Crystal record: Pb6Bi3IBr2 (C2/m)

Pb6Bi3IBr2 was modelled from Sr2BiI (R-3m; itself a constructed crystal) by replacing 66.7% of the I by Br in an ordered pattern, then replacing Sr by Pb.

How was it computed?
Structure relaxed by r2SCAN in our DFT code. Relaxed separately: the hybrid HSE06 (our DFT code) and PBEsol (our DFT code).

Computing times, on virtual CPUs of a shared AMD EPYC server
Method | k-points | One run
r2SCAN (our DFT code) | 3×4×4 | 1.9 min on 1 CPU
r2SCAN (VASP) | 3×4×4 | not given
PBEsol (our DFT code) | 3×4×4 | 56 s on 1 CPU
SCAN (VASP) | 3×4×4 | not given
TASK (VASP) | 3×4×4 | not given
HSE06 (our DFT code) | 2×2×2 | 2.1 min on 1 CPU
One run is the wall time to compute the 12-atom cell from scratch, at fixed geometry with those k-points, plus any analysis of its bands, orbitals and charges, which differs between methods. Semilocal runs correct the energies, forces and stresses of HSE06 (our DFT code) for a coarse k-mesh, and a single run's time leaves them out.

The formation energy's elemental references include the Br2 molecule and the I2 molecule.

Where are the atoms?
The crystal is monoclinic (C2/m). Its primitive cell in POSCAR format:
Pb6Bi3IBr2
1.0
-1.3561 -2.3469 -7.576
-8.1049 0.001 -0.001
-4.0484 7.0214 0.001
Pb Br I Bi
6 2 1 3
Direct
0.778 0.4008 0.9255
0.778 0.7411 0.2659
0.7679 0.0851 0.5815
0.222 0.2659 0.7411
0.2321 0.5815 0.0851
0.222 0.9255 0.4008
0.5 0.1647 0.1647
0.5 0.502 0.502
0.5 0.8333 0.8333
0 0.995 0.995
0 0.3333 0.3333
0 0.6717 0.6717

What does the calculation predict?
Property | Method and value
Formation energy (eV/atom) | r2SCAN gives −0.397, HSE06 gives −0.319, PBEsol gives −0.300
Volume per atom (Å³) | r2SCAN gives 35.92, HSE06 gives 35.80, PBEsol gives 34.21
Bulk modulus (GPa) | PBEsol gives 34
Shear modulus (GPa) | PBEsol gives 17

It has no band gap in r2SCAN. It has none in HSE06 either. TASK in the program VASP disagrees on the band gap, giving 0.32 eV.

What is known of its stability?
At 0 K, r2SCAN finds no imaginary vibration at the zone centre, though the machine-learned potential SevenNet-l3i5 finds a vibration that is very soft or unstable.